Relaxed structures from a DFT study of interstitial H near the interface of SiO2 on the polar faces of 4H-SiC

They can include metastable forms and reference structures, such as a clean host or a free molecule. Learned potentials proposed many of the starting structures, and made any amorphous part.

A periodic cell (C91H9O63Si120, net moment 1 μB), relaxed in r2SCAN:
283
Lattice="11.0972 0 0 -0.4268 11.089 0 -0.8096 0.6209 25.9901" pbc="T T T"
C 4.06 4.634 0.496
C 4.931 1.633 0.637
C 3.17 7.623 0.617
C 7.96 1.039 0.725
C 1.885 2.38 0.748
C 0.971 5.3 0.717
C 6.157 6.861 0.69
C 8.275 9.025 0.692
C 2.316 10.558 0.746
C 10.849 0.109 0.752
C 10.012 3.049 0.774
C 7.032 3.888 0.767
C 9.182 6.064 0.805
C 0.182 8.287 0.792
C 5.302 9.814 0.772
Si 3.624 2.897 1.224
Si 2.753 5.852 1.16
Si 6.595 2.173 1.336
Si 5.738 5.128 1.284
Si 7.853 7.319 1.343
Si 4.877 8.083 1.323
Si 1.894 8.816 1.331
Si 7.032 10.319 1.259
Si 1.458 0.659 1.367
Si 0.604 3.577 1.372
Si 8.736 4.315 1.381
Si -0.226 6.583 1.425
Si 9.982 9.497 1.366
Si 4.032 11.04 1.351
Si 9.632 1.362 1.484
C 2.75 5.842 3.116
C 1.467 0.666 3.249
C 6.594 2.149 3.224
C 3.619 2.897 3.152
C 5.728 5.11 3.185
C 7.875 7.317 3.226
C 4.878 8.069 3.207
C 1.904 8.803 3.22
C 9.999 9.519 3.248
C 7.034 10.309 3.181
C 4.034 11.034 3.23
C 9.6 1.386 3.319
C 0.617 3.607 3.251
C 8.735 4.354 3.254
C -0.222 6.57 3.28
Si 6.171 0.427 3.849
Si 3.183 1.177 3.845
Si 5.31 3.385 3.831
Si 2.338 4.125 3.81
Si 7.437 5.592 3.847
Si 4.448 6.339 3.815
Si 1.496 7.07 3.843
Si 6.591 8.569 3.828
Si 0.208 1.894 3.909
Si 8.297 2.63 3.881
Si 10.444 4.842 3.884
Si 9.581 7.802 3.88
Si 3.605 9.303 3.854
Si 0.618 10.023 3.869
Si 8.725 10.749 3.889
C 6.171 0.416 5.742
C 3.183 1.172 5.749
C 5.315 3.38 5.732
C 2.34 4.126 5.722
C 7.442 5.594 5.74
C 4.453 6.341 5.722
C 1.492 7.072 5.741
C 6.589 8.564 5.73
C 3.606 9.3 5.748
C 0.198 1.897 5.784
C 8.296 2.63 5.764
C 10.442 4.848 5.764
C 9.584 7.806 5.764
C 0.62 10.026 5.764
C 8.724 10.753 5.772
Si 1.477 0.667 6.389
Si 9.578 1.395 6.382
Si 6.584 2.136 6.373
Si 3.613 2.897 6.369
Si 0.639 3.627 6.378
Si 8.727 4.359 6.369
Si 5.729 5.109 6.356
Si 2.761 5.843 6.377
Si -0.217 6.577 6.368
Si 7.864 7.326 6.359
Si 4.884 8.065 6.366
Si 1.907 8.797 6.385
Si 10.01 9.53 6.394
Si 7.015 10.277 6.39
Si 4.039 11.022 6.374
C 8.73 4.357 8.248
C 5.729 5.113 8.242
C -0.213 6.582 8.246
C 7.862 7.332 8.237
C 1.46 0.665 8.272
C 9.573 1.393 8.257
C 6.577 2.127 8.259
C 3.618 2.911 8.258
C 0.645 3.627 8.258
C 2.757 5.846 8.278
C 4.887 8.061 8.264
C 1.906 8.799 8.278
C 10.01 9.534 8.28
C 7.016 10.28 8.285
C 4.049 11.004 8.262
Si 6.991 3.856 8.839
Si 9.162 6.114 8.829
Si 7.87 0.92 8.915
Si 4.862 1.648 8.936
Si 1.922 2.391 8.923
Si 10.04 3.107 8.852
Si 4.034 4.617 8.915
Si 1.052 5.345 8.911
Si 6.165 6.831 8.889
Si 3.186 7.569 8.916
Si 0.199 8.302 8.902
Si 8.297 9.046 8.904
Si 5.312 9.78 8.919
Si 2.334 10.537 8.914
Si -0.67 11.266 8.906
H 3.21 1.184 9.675
C 10.048 3.097 10.716
C 6.984 3.85 10.693
C 9.16 6.121 10.68
C 7.877 0.924 10.83
C 1.901 2.416 10.848
C 4.037 4.612 10.828
C 1.049 5.346 10.824
C 6.165 6.831 10.789
C 3.191 7.568 10.826
C 0.191 8.297 10.796
C 8.295 9.046 10.802
C 5.309 9.784 10.829
C 2.324 10.52 10.819
C -0.671 11.275 10.803
C 4.885 1.654 10.888
Si 8.73 4.357 11.112
Si 1.464 0.675 11.428
Si 5.77 5.094 11.398
Si -0.26 6.563 11.405
Si 7.88 7.301 11.396
Si 1.893 8.792 11.431
Si 10.012 9.544 11.405
Si 7.02 10.28 11.447
Si 9.586 1.428 11.459
Si 6.613 2.168 11.463
Si 3.6 2.909 11.521
Si 0.596 3.63 11.468
Si 2.762 5.845 11.462
Si 4.9 8.06 11.47
Si 4.025 10.993 11.498
C 8.737 4.341 12.837
C 1.473 0.678 13.283
C 5.813 5.081 13.281
C -0.288 6.536 13.31
C 7.898 7.273 13.295
C 1.875 8.796 13.307
C 10.014 9.56 13.277
C 7.019 10.281 13.338
C 9.583 1.454 13.441
C 6.62 2.178 13.398
C 0.561 3.629 13.424
C 2.78 5.86 13.37
C 4.917 8.055 13.416
C 4.019 10.979 13.417
C 3.581 2.923 13.48
Si 7.633 5.44 13.812
Si 8.355 2.882 13.897
Si 10.192 4.797 13.867
Si 4.551 6.299 13.936
Si 1.417 7.072 13.911
Si 9.593 7.817 13.862
Si 0.615 10.045 13.903
Si 8.727 10.78 13.942
Si 6.169 0.428 13.978
Si 3.162 1.148 13.977
Si 0.222 1.876 14.008
Si 5.348 3.414 13.978
Si 6.659 8.528 13.976
Si 3.554 9.215 14.047
Si 2.244 4.198 14.058
C 8.716 4.411 15.164
H 1.257 7.145 15.358
O 9.535 7.951 15.494
O 6.055 0.431 15.595
O 2.956 1.028 15.61
O 5.511 3.626 15.611
O 4.786 6.164 15.567
O 6.984 8.568 15.611
O 0.668 10.214 15.55
O 8.731 10.524 15.576
O 0.427 1.663 15.671
O 1.99 4.483 15.675
O 3.324 8.941 15.664
Si 8.483 9.013 16.146
Si 1.529 0.548 16.238
H 8.696 4.452 16.25
Si 5.183 4.916 16.536
H 10.396 1.75 17.105
Si 2.395 5.132 17.113
O 2.438 6.749 17.112
Si 3.077 8.244 17.125
Si 6.217 0.748 17.156
O 7.442 1.787 17.32
O 3.877 4.568 17.424
O 6.272 5.285 17.666
O 8.75 8.965 17.714
O 4.879 1.454 17.755
O 4.542 8.175 17.794
O 1.224 11.509 17.839
O 6.077 10.406 17.878
O 10.007 1.526 17.963
O 2.091 9.108 18.077
O 1.495 4.577 18.338
Si 8.599 2.155 18.389
O 8.721 3.778 18.518
Si 5.575 9.065 18.645
O 8.948 6.485 18.702
Si 8.388 7.99 18.948
Si 1.476 10.328 18.95
O 6.776 8.066 19.057
Si 4.554 2.214 19.155
O 2.992 2.6 19.29
Si 5.882 5.039 19.263
O 5.489 3.483 19.42
Si 8.702 5.079 19.486
O 0.058 10.018 19.65
Si 1.88 3.7 19.662
H 4.831 5.933 19.739
O 8.147 1.458 19.779
O 4.843 9.55 19.987
O 7.229 5.231 20.143
O 0.526 2.993 20.205
O 2.499 10.671 20.181
O 4.968 1.161 20.3
O 9.045 8.589 20.283
O 9.804 4.872 20.642
Si 4.053 10.764 20.68
Si 10.087 9.698 20.819
O 2.432 4.653 20.883
Si 8.661 1.171 21.279
Si -0.52 3.605 21.298
O 9.249 10.993 21.308
O 9.514 2.482 21.728
O 1.049 6.705 21.749
O -0.231 9.036 22.077
O 7.346 0.932 22.212
Si 1.647 5.255 22.176
O 4.517 10.664 22.23
O 0.406 4.225 22.499
Si 0.192 7.644 22.754
Si 5.62 11.523 23.069
O 9.962 6.801 23.196
O 2.529 5.521 23.508
O 5.218 1.573 23.829
O 1.14 7.918 24.044
O 8.832 4.462 24.09
O 4.1 3.701 24.213
O 9.768 2.034 24.31
O 5.081 5.989 24.304
O 3.936 8.18 24.26
O 6.677 8.246 24.269
O 2.388 10.116 24.325
O 8.707 10.376 24.323
O 6.159 10.654 24.307
O -0.002 11.235 24.323
O 2.618 1.583 24.357
Si 9.589 5.879 24.464
Si 3.678 5.179 24.602
Si 4.07 2.206 24.744
Si 5.322 7.512 24.812
Si 2.442 8.56 24.759
Si 7.316 9.67 24.829
Si 1.498 11.318 24.894
Si 9.632 11.626 24.878
Si 8.798 3.123 25.037
O 7.446 2.14 25.315
O -0.094 5.666 25.277
O 8.546 6.764 25.346
H 0.993 3.013 25.643
H 6.255 4.498 25.662
H -0.648 8.86 25.686
H 4.46 10.445 25.67

A periodic cell (C91H9O63Si120, charge -1), relaxed in r2SCAN:
283
Lattice="11.0972 0 0 -0.4268 11.089 0 -0.8096 0.6209 25.9901" pbc="T T T"
C 4.061 4.635 0.488
C 4.929 1.633 0.624
C 3.172 7.623 0.612
C 10.845 0.103 0.736
C 7.96 1.036 0.711
C 1.882 2.379 0.734
C 0.972 5.298 0.716
C 6.162 6.864 0.674
C 8.281 9.018 0.677
C 2.314 10.555 0.733
C 10.013 3.047 0.766
C 7.034 3.888 0.752
C 9.184 6.062 0.801
C 0.183 8.282 0.786
C 5.303 9.812 0.758
Si 3.621 2.896 1.219
Si 2.754 5.852 1.162
Si 7.036 10.313 1.246
Si 6.597 2.173 1.326
Si 5.742 5.132 1.273
Si 7.855 7.317 1.34
Si 4.88 8.083 1.319
Si 1.894 8.815 1.33
Si 4.032 11.038 1.341
Si 1.452 0.656 1.353
Si 0.605 3.574 1.372
Si 8.737 4.314 1.378
Si -0.225 6.58 1.428
Si 9.983 9.493 1.363
Si 9.63 1.358 1.477
C 3.617 2.898 3.135
C 2.751 5.843 3.109
C 1.457 0.662 3.222
C 6.596 2.149 3.205
C 0.616 3.604 3.245
C 8.736 4.355 3.245
C 5.731 5.119 3.161
C 7.877 7.316 3.221
C 4.881 8.069 3.197
C 1.904 8.802 3.214
C 10 9.516 3.243
C 7.041 10.302 3.155
C 4.033 11.032 3.212
C 9.601 1.382 3.308
C -0.221 6.568 3.279
Si 6.179 0.419 3.828
Si 3.171 1.172 3.823
Si 5.312 3.395 3.81
Si 2.338 4.125 3.813
Si 7.437 5.59 3.844
Si 4.451 6.34 3.812
Si 1.499 7.07 3.846
Si 6.593 8.569 3.825
Si 0.208 1.89 3.908
Si 8.3 2.629 3.878
Si 10.445 4.838 3.887
Si 9.582 7.801 3.881
Si 3.607 9.303 3.854
Si 0.619 10.025 3.867
Si 8.725 10.747 3.885
C 6.201 0.388 5.692
C 3.14 1.159 5.693
C 8.294 2.628 5.743
C 5.324 3.417 5.681
C 2.347 4.121 5.709
C 7.445 5.595 5.738
C 4.456 6.347 5.72
C 1.496 7.073 5.743
C 6.594 8.559 5.728
C 3.611 9.309 5.733
C 0.195 1.894 5.785
C 10.443 4.846 5.766
C 9.586 7.805 5.765
C 0.621 10.025 5.765
C 8.728 10.751 5.769
Si 6.533 2.121 6.349
Si 5.729 5.109 6.347
Si 1.48 0.668 6.387
Si 9.568 1.4 6.378
Si 3.657 2.846 6.359
Si 0.653 3.625 6.372
Si 8.722 4.347 6.366
Si 2.766 5.83 6.372
Si -0.213 6.574 6.368
Si 7.865 7.323 6.36
Si 4.878 8.077 6.361
Si 1.921 8.805 6.38
Si 10.013 9.531 6.394
Si 7.016 10.276 6.38
Si 4.051 11.087 6.362
Si 4.888 1.649 8.145
C 6.667 2.146 8.239
C 5.725 5.101 8.248
C -0.212 6.582 8.25
C 7.862 7.332 8.242
C 1.49 0.673 8.295
C 9.585 1.389 8.261
C 3.56 2.938 8.269
C 0.641 3.627 8.262
C 8.73 4.361 8.253
C 2.76 5.846 8.282
C 4.89 8.059 8.268
C 1.905 8.799 8.281
C 10.012 9.537 8.284
C 7.011 10.284 8.29
C 4.02 10.944 8.269
Si 10.037 3.108 8.85
Si 6.996 3.85 8.85
Si 9.163 6.112 8.828
Si 7.878 0.924 8.924
Si 1.916 2.409 8.934
Si 4.027 4.604 8.927
Si 1.056 5.344 8.909
Si 6.161 6.824 8.889
Si 3.188 7.569 8.913
Si 0.2 8.301 8.899
Si 8.294 9.05 8.905
Si 5.303 9.783 8.93
Si 2.341 10.522 8.923
Si -0.655 11.27 8.908
H 4.828 1.679 10.079
C 10.048 3.097 10.723
C 6.977 3.842 10.714
C 9.159 6.117 10.686
C 1.05 5.344 10.83
C 6.164 6.827 10.799
C 3.191 7.569 10.833
C 0.193 8.298 10.8
C 8.294 9.047 10.809
C 2.33 10.529 10.827
C -0.665 11.276 10.812
C 7.873 0.924 10.851
C 1.912 2.41 10.858
C 4.036 4.606 10.853
C 5.308 9.789 10.851
Si 8.728 4.352 11.121
C 4.874 1.655 11.17
Si 1.475 0.678 11.431
Si 5.768 5.091 11.413
Si -0.259 6.563 11.405
Si 7.88 7.3 11.398
Si 1.895 8.801 11.432
Si 10.013 9.545 11.406
Si 9.588 1.426 11.464
Si 6.631 2.172 11.532
Si 0.602 3.623 11.467
Si 2.761 5.846 11.469
Si 4.899 8.059 11.476
Si 7.018 10.281 11.459
Si 3.575 2.927 11.594
Si 4.013 10.971 11.56
C 8.737 4.337 12.851
C 1.479 0.679 13.297
C 5.814 5.08 13.306
C -0.287 6.538 13.314
C 7.899 7.273 13.303
C 1.876 8.797 13.317
C 10.016 9.561 13.284
C 0.562 3.63 13.433
C 2.777 5.86 13.385
C 4.915 8.052 13.432
C 7.021 10.279 13.356
C 9.588 1.454 13.456
C 6.64 2.181 13.465
C 3.568 2.938 13.547
C 4.014 10.96 13.474
Si 7.638 5.442 13.824
Si 8.369 2.885 13.93
Si 10.197 4.8 13.87
Si 4.547 6.298 13.949
Si 1.416 7.075 13.916
Si 9.594 7.818 13.866
Si 0.616 10.046 13.909
Si 6.172 0.42 14.009
Si 3.16 1.146 14.012
Si 0.225 1.877 14.014
Si 5.352 3.418 14.017
Si 6.659 8.525 13.984
Si 8.73 10.78 13.951
Si 2.234 4.205 14.086
Si 3.551 9.206 14.071
C 8.737 4.424 15.179
H 1.255 7.148 15.365
O 9.536 7.949 15.502
O 6.056 0.403 15.628
O 2.95 1.022 15.645
O 4.765 6.168 15.588
O 6.983 8.561 15.623
O 0.661 10.211 15.562
O 8.733 10.521 15.589
O 0.422 1.663 15.684
O 5.519 3.638 15.652
O 1.957 4.501 15.701
O 3.312 8.925 15.688
Si 8.482 9.009 16.151
Si 1.517 0.544 16.251
H 8.725 4.476 16.265
Si 5.168 4.928 16.561
H 10.393 1.758 17.098
Si 2.376 5.137 17.135
Si 3.069 8.241 17.147
Si 6.215 0.743 17.179
O 2.418 6.752 17.153
O 7.438 1.787 17.333
O 3.859 4.573 17.446
O 6.251 5.306 17.698
O 8.739 8.96 17.723
O 4.877 1.456 17.771
O 4.536 8.171 17.814
O 6.073 10.41 17.919
O 1.205 11.508 17.855
O 10.009 1.545 17.962
O 2.093 9.114 18.103
Si 8.597 2.16 18.394
O 1.478 4.574 18.359
O 8.707 3.782 18.532
O 8.935 6.487 18.719
Si 5.563 9.064 18.669
Si 8.377 7.993 18.96
Si 1.467 10.332 18.966
O 6.766 8.067 19.083
Si 4.548 2.215 19.169
O 2.984 2.596 19.302
Si 5.87 5.044 19.291
O 5.479 3.486 19.439
Si 8.692 5.081 19.502
Si 1.871 3.696 19.677
O 0.048 10.015 19.66
O 8.152 1.453 19.782
H 4.821 5.932 19.783
O 4.818 9.543 20.006
O 0.519 2.986 20.222
O 7.222 5.23 20.166
O 2.484 10.682 20.201
O 4.961 1.159 20.312
O 9.033 8.594 20.295
O 9.802 4.875 20.65
Si 4.04 10.765 20.697
Si 10.08 9.698 20.832
O 2.428 4.649 20.893
Si 8.657 1.172 21.286
Si -0.525 3.607 21.311
O 9.248 10.998 21.319
O 9.501 2.488 21.732
O 1.041 6.704 21.746
O -0.236 9.034 22.084
O 7.338 0.932 22.208
Si 1.644 5.258 22.184
O 4.51 10.666 22.243
O 0.402 4.227 22.508
Si 0.188 7.64 22.76
Si 5.617 11.527 23.078
O 9.957 6.798 23.193
O 2.526 5.532 23.507
O 5.22 1.584 23.825
O 1.139 7.913 24.043
O 8.837 4.458 24.081
O 4.083 3.702 24.197
O 3.933 8.178 24.249
O 6.673 8.248 24.245
O 2.62 1.575 24.34
O 9.771 2.032 24.299
O 5.079 5.989 24.29
O 2.381 10.109 24.31
O 8.706 10.374 24.302
O 6.162 10.655 24.306
O -0.003 11.233 24.308
Si 9.586 5.877 24.465
Si 3.676 5.181 24.602
Si 4.064 2.21 24.74
Si 5.322 7.513 24.802
Si 2.442 8.558 24.759
Si 7.32 9.664 24.821
Si 1.496 11.313 24.886
Si 9.63 11.622 24.869
Si 8.803 3.12 25.033
O 7.451 2.137 25.3
O -0.096 5.671 25.272
O 8.539 6.761 25.339
H 0.988 3.018 25.629
H 6.263 4.5 25.648
H -0.649 8.854 25.682
H 4.458 10.438 25.656

A periodic cell (C91H9O63Si120, charge -1), relaxed in r2SCAN:
283
Lattice="11.0972 0 0 -0.4268 11.089 0 -0.8096 0.6209 25.9901" pbc="T T T"
C 4.061 4.633 0.501
C 4.932 1.632 0.64
C 3.17 7.622 0.621
C 7.962 1.039 0.728
C 0.972 5.299 0.721
C 6.158 6.861 0.694
C 8.276 9.025 0.694
C 10.851 0.108 0.755
C 1.886 2.379 0.751
C 10.014 3.05 0.777
C 7.033 3.887 0.769
C 9.183 6.065 0.806
C 0.183 8.286 0.794
C 5.303 9.813 0.775
C 2.318 10.557 0.75
Si 3.625 2.895 1.232
Si 2.754 5.85 1.169
Si 6.596 2.172 1.343
Si 5.739 5.127 1.292
Si 7.854 7.319 1.348
Si 4.877 8.083 1.33
Si 1.895 8.815 1.339
Si 7.033 10.318 1.266
Si 1.459 0.658 1.374
Si 0.606 3.576 1.379
Si 8.738 4.316 1.384
Si -0.225 6.583 1.429
Si 9.983 9.496 1.372
Si 4.034 11.04 1.357
Si 9.633 1.362 1.488
C 2.75 5.84 3.119
C 6.595 2.148 3.226
C 3.62 2.895 3.155
C 5.728 5.109 3.188
C 7.875 7.316 3.227
C 4.878 8.069 3.21
C 1.905 8.802 3.224
C 7.034 10.309 3.183
C 4.035 11.033 3.233
C 1.468 0.665 3.251
C 9.603 1.384 3.32
C 0.619 3.606 3.253
C 8.735 4.354 3.253
C -0.222 6.569 3.28
C 9.999 9.518 3.251
Si 5.309 3.384 3.84
Si 2.341 4.122 3.82
Si 4.448 6.338 3.823
Si 1.496 7.068 3.849
Si 6.591 8.568 3.836
Si 6.171 0.426 3.858
Si 3.185 1.175 3.855
Si 0.21 1.892 3.917
Si 8.3 2.63 3.885
Si 10.445 4.841 3.887
Si 7.438 5.591 3.853
Si 9.581 7.801 3.887
Si 3.606 9.303 3.863
Si 0.618 10.023 3.878
Si 8.726 10.748 3.896
C 6.17 0.414 5.746
C 5.313 3.377 5.736
C 2.343 4.122 5.727
C 7.441 5.593 5.74
C 4.453 6.34 5.724
C 1.493 7.068 5.741
C 6.589 8.562 5.731
C 3.184 1.169 5.752
C 0.201 1.894 5.786
C 8.3 2.63 5.759
C 10.442 4.848 5.761
C 9.583 7.804 5.765
C 3.607 9.3 5.753
C 0.621 10.026 5.768
C 8.723 10.752 5.773
Si 1.482 0.665 6.406
Si 9.58 1.393 6.388
Si 6.59 2.136 6.373
Si 3.612 2.889 6.39
Si 0.638 3.627 6.38
Si 8.728 4.359 6.373
Si 5.727 5.107 6.365
Si 2.762 5.839 6.387
Si -0.217 6.576 6.374
Si 7.863 7.324 6.366
Si 4.883 8.064 6.376
Si 1.907 8.793 6.39
Si 10.01 9.529 6.403
Si 7.014 10.275 6.399
Si 4.037 11.023 6.393
C 6.59 2.128 8.243
C 0.641 3.629 8.249
C 8.731 4.358 8.244
C 5.723 5.108 8.243
C -0.214 6.581 8.246
C 7.859 7.331 8.238
C 1.478 0.668 8.287
C 9.579 1.39 8.255
C 3.613 2.881 8.28
C 2.758 5.837 8.28
C 4.884 8.062 8.266
C 1.905 8.792 8.272
C 10.01 9.534 8.281
C 7.012 10.278 8.285
C 4.035 11.019 8.28
Si 6.992 3.857 8.84
Si 9.161 6.114 8.833
Si 7.876 0.918 8.919
Si 4.896 1.653 8.935
Si 1.905 2.403 8.928
Si 10.039 3.106 8.855
Si 4.03 4.599 8.939
Si 1.051 5.344 8.917
Si 6.159 6.828 8.897
Si 3.186 7.562 8.925
Si 0.197 8.3 8.908
Si 8.294 9.046 8.911
Si 5.304 9.785 8.939
Si 2.331 10.518 8.921
Si -0.662 11.266 8.921
C 10.043 3.097 10.714
C 6.987 3.853 10.688
C 9.159 6.12 10.68
C 7.885 0.92 10.827
C 4.934 1.658 10.823
C 1.875 2.425 10.809
C 4.027 4.582 10.837
C 1.045 5.344 10.824
C 6.159 6.825 10.791
C 3.188 7.558 10.827
C 0.189 8.293 10.797
C 8.291 9.043 10.802
C 5.294 9.791 10.834
C 2.316 10.501 10.792
C -0.663 11.273 10.804
Si 8.728 4.355 11.111
Si 1.501 0.685 11.44
Si 6.612 2.164 11.446
Si 5.753 5.08 11.397
Si -0.26 6.562 11.407
Si 7.874 7.297 11.396
Si 1.895 8.796 11.429
Si 10.012 9.547 11.405
Si 7.005 10.278 11.444
Si 9.592 1.419 11.457
Si 3.584 2.807 11.55
Si 0.598 3.621 11.461
Si 2.768 5.826 11.463
Si 4.895 8.067 11.469
Si 3.979 11.05 11.519
H 3.233 1.203 12.153
C 8.734 4.337 12.835
C 1.409 0.658 13.297
C 5.814 5.076 13.281
C -0.29 6.531 13.31
C 7.894 7.266 13.294
C 1.873 8.797 13.308
C 10.005 9.547 13.277
C 7.021 10.273 13.335
C 9.568 1.454 13.441
C 6.607 2.172 13.387
C 0.559 3.622 13.423
C 2.773 5.862 13.371
C 4.915 8.041 13.415
C 4.047 10.937 13.448
C 3.582 2.968 13.527
Si 7.629 5.435 13.806
Si 3.152 1.143 13.874
Si 8.341 2.874 13.887
Si 10.191 4.787 13.863
Si 4.547 6.29 13.928
Si 1.417 7.075 13.907
Si 9.588 7.809 13.856
Si 0.601 10.04 13.908
Si 8.724 10.775 13.934
Si 6.167 0.416 13.977
Si 0.207 1.867 14.014
Si 5.34 3.414 13.983
Si 6.654 8.523 13.969
Si 3.562 9.21 14.047
Si 2.245 4.199 14.063
C 8.711 4.404 15.157
H 1.257 7.145 15.356
O 9.528 7.941 15.492
O 6.095 0.44 15.6
O 2.957 1.02 15.552
O 5.556 3.626 15.619
O 4.776 6.154 15.566
O 6.98 8.565 15.609
O 0.664 10.199 15.56
O 8.729 10.522 15.572
O 0.417 1.658 15.682
O 1.959 4.499 15.682
O 3.326 8.923 15.669
Si 8.48 9.011 16.133
Si 1.554 0.549 16.203
H 8.688 4.444 16.243
Si 5.186 4.908 16.529
H 10.413 1.72 17.104
Si 2.396 5.128 17.111
O 2.446 6.743 17.136
Si 3.08 8.24 17.126
Si 6.225 0.759 17.154
O 7.449 1.797 17.338
O 3.876 4.548 17.414
O 6.264 5.296 17.672
O 8.749 8.968 17.705
O 1.678 0.425 17.817
O 4.885 1.47 17.751
O 4.543 8.181 17.806
O 6.073 10.421 17.895
O 10.023 1.535 17.973
O 2.095 9.1 18.088
Si 8.614 2.162 18.391
O 1.505 4.58 18.351
O 8.732 3.784 18.531
Si 5.577 9.073 18.65
O 8.952 6.493 18.712
Si 8.392 8.001 18.941
Si 1.488 10.342 18.93
O 6.781 8.076 19.065
Si 4.56 2.221 19.151
O 2.996 2.596 19.31
Si 5.878 5.05 19.262
O 5.484 3.494 19.434
Si 8.701 5.088 19.491
O 0.071 10.045 19.649
Si 1.886 3.702 19.668
H 4.829 5.943 19.746
O 8.162 1.468 19.788
O 4.854 9.549 20.004
O 7.226 5.24 20.145
O 0.528 3.002 20.216
O 2.51 10.684 20.169
O 4.986 1.165 20.293
O 9.056 8.606 20.274
O 9.799 4.881 20.656
Si 4.061 10.772 20.673
Si -0.998 9.712 20.811
O 2.437 4.652 20.896
Si 8.671 1.178 21.284
Si -0.519 3.614 21.304
O 9.259 11 21.318
O 9.519 2.489 21.742
O 1.053 6.708 21.752
O -0.224 9.039 22.07
O 7.353 0.938 22.218
Si 1.651 5.258 22.183
O 4.513 10.682 22.231
O 0.405 4.234 22.508
Si 0.194 7.649 22.752
Si 5.622 11.531 23.069
O 9.965 6.806 23.198
O 2.529 5.529 23.516
O 5.227 1.581 23.838
O 1.139 7.924 24.045
O 8.838 4.462 24.093
O 4.091 3.701 24.215
O 9.774 2.034 24.316
O 5.081 5.987 24.308
O 3.935 8.178 24.264
O 6.676 8.247 24.273
O 2.39 10.115 24.33
O 8.707 10.378 24.327
O 6.159 10.653 24.304
O 0.001 11.234 24.327
O 2.623 1.579 24.359
Si 9.593 5.881 24.465
Si 3.676 5.179 24.61
Si 4.072 2.207 24.75
Si 5.321 7.511 24.818
Si 2.442 8.559 24.765
Si 7.315 9.671 24.833
Si 1.5 11.316 24.9
Si 9.634 11.625 24.884
Si 8.803 3.124 25.041
O 7.451 2.14 25.317
O -0.091 5.668 25.278
O 8.548 6.765 25.346
H 0.995 3.012 25.646
H 6.254 4.496 25.665
H -0.646 8.861 25.689
H 4.461 10.444 25.673
